Relaxed structures: P4/nmm LaCuOSe(100) on Cmce LaOS(201)

3 cells of LaCuOSe(100) on 2 of LaOS(201), with [011] along [1-1-2]; the film is strained by +3.5% and −4.3% in the plane and +0.7% along its normal. The learned potential PET-MAD placed the film on the substrate, for up to three pairs of terminations. DFT then relaxed up to 6 Å on each side of the interface, with the rest of the substrate held and the rest of the film rigid, and the same atoms of each slab alone.

The interface (27 Cu, 63 La, 63 O, 36 S and 27 Se atoms), relaxed in r2SCAN+rVV10:
216
Lattice="2.9637 8.8638 0 -11.8549 0 0 0 0 51.2" pbc="T T F"
S -7.188 0.843 6.737
S -1.26 0.843 6.737
O -10.08 4.88 6.833
O -4.152 4.88 6.833
La -5.636 3.347 7.234
La 0.291 3.347 7.234
S -5.787 0.544 8.261
S 0.141 0.544 8.261
La -8.98 5.381 8.619
La -3.052 5.381 8.619
O -7.289 3.624 8.856
O -1.362 3.624 8.856
O -10.223 3.463 9.121
O -4.295 3.463 9.121
La -8.66 1.593 9.286
La -2.733 1.593 9.286
S -5.142 7.49 9.498
S 0.786 7.49 9.498
S -6.684 6.521 10.571
S -0.757 6.521 10.571
La -5.834 3.405 10.898
La 0.094 3.405 10.898
O -10.276 1.47 11.128
O -4.348 1.47 11.128
O -7.33 1.611 11.217
O -1.403 1.611 11.217
La -8.883 8.54 11.484
La -2.956 8.54 11.484
S -9.628 5.52 11.7
S -3.7 5.52 11.7
S -8.152 4.492 12.81
S -2.224 4.492 12.81
La -8.891 1.43 13.044
La -2.964 1.43 13.044
O -7.442 8.43 13.361
O -4.478 8.43 13.361
O -1.514 8.43 13.361
O 1.449 8.43 13.361
La -5.928 6.566 13.677
La 0 6.566 13.677
S -5.188 3.503 13.911
S 0.739 3.503 13.911
S -6.667 2.513 15.013
S -0.739 2.513 15.013
La -8.891 8.315 15.248
La -2.964 8.315 15.248
O -7.377 6.451 15.564
O -4.413 6.451 15.564
O -1.45 6.451 15.564
O 1.514 6.451 15.564
La -8.891 4.587 15.88
La -2.964 4.587 15.88
S -9.631 1.524 16.114
S -3.703 1.524 16.114
S -8.152 0.535 17.216
S -2.224 0.535 17.216
La -5.928 6.336 17.451
La 0 6.336 17.451
O -7.442 4.472 17.767
O -4.478 4.472 17.767
O -1.514 4.472 17.767
O 1.449 4.472 17.767
La -5.928 2.608 18.083
La 0 2.608 18.083
S -8.152 8.409 18.317
S -2.224 8.409 18.317
S -3.703 7.42 19.419
S 2.224 7.42 19.419
La -8.891 4.357 19.654
La -2.964 4.357 19.654
O -10.341 2.494 19.97
O -7.377 2.494 19.97
O -4.413 2.494 19.97
O -1.45 2.494 19.97
La -8.891 0.629 20.286
La -2.964 0.629 20.286
S -6.667 6.431 20.521
S -0.739 6.431 20.521
S -5.124 5.448 21.552
S 0.67 5.363 21.676
La 0.031 2.335 21.855
La -5.974 2.415 21.878
O -4.522 0.49 22.088
O -10.396 0.412 22.164
O -7.44 0.41 22.187
O -1.572 0.514 22.18
La -2.954 7.48 22.358
La -8.906 7.541 22.522
S -7.967 4.584 22.749
S -2.386 4.205 22.934
S -9.531 3.406 23.471
La -3.158 0.383 23.957
La -8.806 0.109 24.135
S -3.945 3.306 24.055
O -1.43 7.077 24.142
O 1.348 7.627 24.434
O -7.636 7.542 24.564
La 0.46 5.486 24.731
O -4.943 6.7 24.767
S -0.252 2.221 24.937
S -6.857 2.197 25.088
S -5.887 0.337 25.211
La -3.039 5.734 25.414
La -6.938 5.444 25.577
O -9.253 5.686 25.996
S -10.367 1.913 26.108
La 2.683 8.203 26.252
O -0.898 5.59 26.646
O -7.597 4.12 27.878
La -6.848 1.811 28.045
Cu -1.609 4.22 27.989
Se -4.157 4.583 27.974
La -9.872 4.814 28.032
O 1.359 7.248 28.018
Se -6.814 7.661 28.048
O -4.733 1.006 28.187
Se -1.391 1.768 28.154
La -0.944 7.699 28.175
Cu -10.868 1.59 28.253
Cu -4.642 6.823 28.542
La -6.772 4.948 29.996
Cu -3.055 5.466 30.047
O -9.042 5.646 30.042
La -3.784 1.999 30.052
Se -9.498 2.164 30.089
O -6.121 2.674 30.05
Se -0.609 5.156 30.134
La 2.187 7.988 30.136
Cu -0.247 2.698 30.155
Se -3.534 8.106 30.166
O -0.133 8.521 30.152
Cu -6.033 8.566 30.229
Cu -10.528 1.193 32.128
O -4.612 1.177 32.144
La -6.908 1.835 32.141
O -7.572 4.138 32.116
Cu -1.673 4.137 32.133
Se -4.127 4.628 32.115
La -9.869 4.783 32.13
Cu -4.632 7.09 32.13
O 1.348 7.085 32.146
Se -1.148 1.667 32.173
Se -7.099 7.563 32.16
La -0.996 7.71 32.17
La -3.759 2.028 34.176
Se -9.523 2.16 34.173
O -6.067 2.662 34.175
Cu -0.134 2.655 34.173
La -6.723 4.982 34.176
Se -0.631 5.115 34.173
O -9.03 5.617 34.175
Cu -3.098 5.61 34.173
La 2.168 7.937 34.176
Se -3.595 8.069 34.173
Cu -6.061 8.565 34.173
O -0.139 8.572 34.175
Cu -10.539 1.179 36.209
O -4.597 1.172 36.211
Se -1.146 1.673 36.21
La -6.908 1.809 36.21
O -7.561 4.127 36.211
Cu -1.648 4.134 36.209
Se -4.11 4.627 36.21
La -9.871 4.764 36.21
Cu -4.612 7.089 36.209
O 1.33 7.081 36.211
Se -7.074 7.582 36.21
La -0.98 7.718 36.21
La -3.759 2.028 38.248
Se -9.523 2.16 38.245
O -6.067 2.662 38.246
Cu -0.134 2.655 38.244
La -6.723 4.982 38.248
Se -0.631 5.115 38.245
O -9.03 5.617 38.246
Cu -3.098 5.61 38.244
La 2.168 7.937 38.248
Se -3.595 8.069 38.245
Cu -6.061 8.565 38.244
O -0.139 8.572 38.246
Cu -10.614 1.108 40.209
La -6.903 1.83 40.245
Cu -1.723 4.062 40.209
La -9.866 4.785 40.245
Cu -4.686 7.017 40.209
La -0.975 7.739 40.245
O -4.586 1.186 40.317
Se -1.203 1.615 40.254
O -7.55 4.141 40.317
Se -4.167 4.569 40.254
O 1.341 7.095 40.317
Se -7.131 7.524 40.254
Se -9.536 2.15 42.154
Se -0.644 5.105 42.154
Se -3.608 8.059 42.154
Cu -0.281 2.515 42.275
Cu -3.244 5.47 42.275
Cu -6.208 8.425 42.275
O -6.097 2.636 42.383
O -9.061 5.591 42.383
O -0.17 8.546 42.383
La -3.827 1.948 42.469
La -6.791 4.903 42.469
La 2.1 7.858 42.469
Cu -10.712 0.994 43.897
Cu -1.821 3.949 43.897
Cu -4.785 6.903 43.897
La -7.06 1.678 44.178
La -10.024 4.633 44.178
La -1.132 7.588 44.178
O -4.883 0.886 44.316
O -7.847 3.84 44.316
O 1.044 6.795 44.316
Se -1.005 1.802 44.511
Se -3.969 4.756 44.511
Se -6.932 7.711 44.511

The strained slab of P4/nmm LaCuOSe(100) alone (27 Cu, 27 La, 27 O and 27 Se atoms), relaxed in r2SCAN+rVV10:
108
Lattice="2.9637 8.8638 0 -11.8549 0 0 0 0 30.24" pbc="T T F"
Se -0.937 1.835 6.805
Se -3.9 4.79 6.805
Se -6.864 7.745 6.805
O -4.923 0.822 6.953
O -7.886 3.777 6.953
O 1.005 6.731 6.953
La -7.085 1.617 7.126
La -10.049 4.571 7.126
La -1.158 7.526 7.126
Cu -10.688 0.982 7.515
Cu -1.796 3.937 7.515
Cu -4.76 6.891 7.515
La -3.842 1.907 8.824
La -6.806 4.861 8.824
La 2.085 7.816 8.824
O -6.108 2.597 8.908
O -9.072 5.552 8.908
O -0.181 8.506 8.908
Cu -0.313 2.457 9.061
Cu -3.277 5.412 9.061
Cu -6.241 8.367 9.061
Se -9.493 2.167 9.198
Se -0.602 5.122 9.198
Se -3.565 8.077 9.198
O -4.578 1.168 10.995
O -7.542 4.122 10.995
O 1.349 7.077 10.995
Cu -10.614 1.095 11.088
Se -1.209 1.591 11.084
La -6.9 1.803 11.071
Cu -1.723 4.05 11.088
Se -4.173 4.545 11.084
La -9.864 4.757 11.071
Cu -4.687 7.004 11.088
Se -7.137 7.5 11.084
La -0.973 7.712 11.071
La -3.759 1.999 13.085
Se -9.522 2.131 13.082
O -6.067 2.633 13.084
Cu -0.134 2.626 13.082
La -6.723 4.953 13.085
Se -0.631 5.085 13.082
O -9.03 5.588 13.084
Cu -3.098 5.581 13.082
La 2.168 7.908 13.085
Se -3.595 8.04 13.082
Cu -6.061 8.535 13.082
O -0.139 8.542 13.084
O -4.597 1.143 15.12
Cu -10.539 1.15 15.118
Se -1.146 1.643 15.119
La -6.908 1.78 15.119
O -7.561 4.097 15.12
Cu -1.648 4.105 15.118
Se -4.11 4.598 15.119
La -9.871 4.734 15.119
Cu -4.612 7.059 15.118
O 1.33 7.052 15.12
Se -7.073 7.552 15.119
La -0.98 7.689 15.119
La -3.759 1.999 17.157
Se -9.522 2.131 17.154
O -6.067 2.633 17.155
Cu -0.134 2.626 17.153
La -6.723 4.953 17.157
Se -0.631 5.085 17.154
O -9.03 5.588 17.155
Cu -3.098 5.581 17.153
La 2.168 7.908 17.157
Se -3.595 8.04 17.154
Cu -6.061 8.535 17.153
O -0.139 8.542 17.155
Cu -10.614 1.078 19.118
Cu -1.722 4.033 19.118
Cu -4.686 6.988 19.118
O -4.586 1.157 19.226
Se -1.203 1.585 19.163
La -6.902 1.801 19.154
O -7.55 4.111 19.226
Se -4.167 4.54 19.163
La -9.866 4.755 19.154
O 1.342 7.066 19.226
Se -7.131 7.494 19.163
La -0.975 7.71 19.154
Se -9.535 2.121 21.063
Se -0.644 5.075 21.063
Se -3.608 8.03 21.063
Cu -0.281 2.486 21.184
Cu -3.244 5.441 21.184
Cu -6.208 8.395 21.184
O -6.097 2.607 21.292
O -9.061 5.562 21.292
O -0.169 8.516 21.292
La -3.827 1.919 21.378
La -6.791 4.874 21.378
La 2.101 7.828 21.378
Cu -10.712 0.965 22.806
Cu -1.821 3.919 22.806
Cu -4.784 6.874 22.806
La -7.06 1.649 23.088
La -10.023 4.604 23.088
La -1.132 7.558 23.088
O -4.883 0.856 23.225
O -7.847 3.811 23.225
O 1.044 6.766 23.225
Se -1.005 1.772 23.42
Se -3.969 4.727 23.42
Se -6.932 7.682 23.42
